Relaxed surfaces of NiAl (Pm-3m)

Miller indices refer to the conventional cell with roughly a = 2.9 Å. A slab's termination, or an adsorbate's site, needn't be the most stable one. Unless it was free, the lattice is the bulk crystal's, which may come from another functional.

A (110) slab with CO added as an adsorbate (Al8CNi8O), relaxed in RPBE with the first 8 atoms held:
18
Lattice="2.9161 4.124 0 -2.9161 4.124 0 0 0 20.166" pbc="T T F"
Al -1.458 2.062 5.672
Al 1.458 2.062 5.672
Ni 0 0 5.827
Ni 0 4.124 5.827
Ni 0 2.062 7.843
Al -1.458 4.124 7.78
Al 1.458 4.124 7.78
Ni 0 6.186 7.843
Ni 0 0 9.83
Ni 0 4.123 9.83
Al -1.434 6.186 9.887
Al 1.434 6.186 9.887
Ni 0 2.062 11.794
Al -1.458 4.124 11.908
Al 1.458 4.123 11.908
Ni 0 6.185 12.153
C 0.003 6.185 13.928
O 0.005 6.184 15.087

A (110) slab with CO added as an adsorbate (Al8CNi8O), relaxed in RPBE with the first 8 atoms held:
18
Lattice="2.9161 4.124 0 -2.9161 4.124 0 0 0 20.166" pbc="T T F"
Al -1.458 2.062 5.672
Al 1.458 2.062 5.672
Ni 0 0 5.827
Ni 0 4.124 5.827
Ni 0 2.062 7.843
Al -1.458 4.124 7.78
Al 1.458 4.124 7.78
Ni 0 6.186 7.843
Al -1.458 2.062 9.842
Ni 0 4.123 9.881
Ni 2.916 4.123 9.881
Al -1.458 6.185 9.875
Al 1.458 3.958 11.937
Al -1.458 4.287 11.937
Ni -0.18 2.06 11.983
Ni 0.18 6.184 11.983
C -1.458 2.061 13.433
O -1.458 2.062 14.617
